Relaxed structures: Fm-3m PbS(100) on Pnma Sb2Se3(100)

8 cells of PbS(100) on 3 of Sb2Se3(100), with [010] along [001]; the film is strained by +0.7% and −2.1% in the plane and +0.4% along its normal. The learned potential PET-MAD placed the film on the substrate, for up to three pairs of terminations. DFT then relaxed up to 6 Å on each side of the interface, with the rest of the substrate held and the rest of the film rigid, and the same atoms of each slab alone.

The strained slab of Fm-3m PbS(100) alone (64 Pb and 64 S atoms), relaxed in r2SCAN+rVV10:
128
Lattice="0 11.6356 0 -11.9745 0 0 0 0 34.56" pbc="T T F"
S -11.919 0.834 6.925
Pb -9.051 0.831 6.888
S -5.931 0.833 6.926
Pb -3.064 0.832 6.888
Pb -11.939 3.739 6.887
S -9.069 3.737 6.926
Pb -5.952 3.737 6.887
S -3.082 3.738 6.925
Pb -9.051 6.65 6.889
S -11.919 6.651 6.925
S -5.931 6.65 6.925
Pb -3.064 6.65 6.888
Pb -11.941 9.556 6.888
S -9.07 9.554 6.924
Pb -5.953 9.556 6.888
S -3.082 9.556 6.924
S -9.002 0.83 9.682
Pb -5.999 0.828 9.722
S -3.015 0.83 9.682
Pb -0.012 0.832 9.722
Pb -9.003 3.739 9.722
S -5.998 3.737 9.682
Pb -3.016 3.739 9.721
S -0.01 3.74 9.681
S -9.002 6.647 9.683
Pb -6 6.647 9.722
S -3.015 6.647 9.682
Pb -0.011 6.65 9.721
Pb -9.004 9.556 9.72
S -5.998 9.555 9.682
Pb -3.016 9.557 9.72
S -0.011 9.558 9.682
Pb -9 0.834 12.805
S -6.007 0.834 12.805
Pb -3.013 0.834 12.805
S -0.02 0.834 12.805
S -9 3.743 12.805
Pb -6.007 3.743 12.805
S -3.013 3.743 12.805
Pb -0.02 3.743 12.805
Pb -9 6.652 12.805
S -6.007 6.652 12.805
Pb -3.013 6.652 12.805
S -0.02 6.652 12.805
S -9 9.561 12.805
Pb -6.007 9.561 12.805
S -3.013 9.561 12.805
Pb -0.02 9.561 12.805
S -9 0.834 15.79
Pb -6.007 0.834 15.79
S -3.013 0.834 15.79
Pb -0.02 0.834 15.79
Pb -9 3.743 15.79
S -6.007 3.743 15.79
Pb -3.013 3.743 15.79
S -0.02 3.743 15.79
S -9 6.652 15.79
Pb -6.007 6.652 15.79
S -3.013 6.652 15.79
Pb -0.02 6.652 15.79
Pb -9 9.561 15.79
S -6.007 9.561 15.79
Pb -3.013 9.561 15.79
S -0.02 9.561 15.79
Pb -9 0.834 18.775
S -6.007 0.834 18.775
Pb -3.013 0.834 18.775
S -0.02 0.834 18.775
S -9 3.743 18.775
Pb -6.007 3.743 18.775
S -3.013 3.743 18.775
Pb -0.02 3.743 18.775
Pb -9 6.652 18.775
S -6.007 6.652 18.775
Pb -3.013 6.652 18.775
S -0.02 6.652 18.775
S -9 9.561 18.775
Pb -6.007 9.561 18.775
S -3.013 9.561 18.775
Pb -0.02 9.561 18.775
S -9 0.834 21.759
Pb -6.007 0.834 21.759
S -3.013 0.834 21.759
Pb -0.02 0.834 21.759
Pb -9 3.743 21.759
S -6.007 3.743 21.759
Pb -3.013 3.743 21.759
S -0.02 3.743 21.759
S -9 6.652 21.759
Pb -6.007 6.652 21.759
S -3.013 6.652 21.759
Pb -0.02 6.652 21.759
Pb -9 9.561 21.759
S -6.007 9.561 21.759
Pb -3.013 9.561 21.759
S -0.02 9.561 21.759
Pb -8.997 0.833 24.867
S -6.001 0.83 24.916
Pb -3.01 0.833 24.867
S -0.014 0.83 24.916
S -8.995 3.739 24.916
Pb -6.003 3.742 24.867
S -3.008 3.739 24.916
Pb -0.016 3.742 24.867
S -6.001 6.648 24.916
S -0.014 6.648 24.916
Pb -8.997 6.651 24.867
Pb -3.01 6.651 24.867
S -8.995 9.557 24.916
Pb -6.003 9.559 24.867
S -3.008 9.557 24.916
Pb -0.016 9.559 24.867
S -8.991 0.83 27.647
S -3.003 0.83 27.647
S -5.997 3.739 27.647
S -0.01 3.739 27.647
S -8.991 6.648 27.647
S -3.003 6.648 27.647
S -5.997 9.557 27.647
S -0.01 9.557 27.647
Pb -6.01 0.828 27.702
Pb -0.022 0.828 27.702
Pb -9.003 3.737 27.702
Pb -3.016 3.737 27.702
Pb -6.01 6.646 27.702
Pb -0.022 6.646 27.702
Pb -9.003 9.555 27.702
Pb -3.016 9.555 27.702
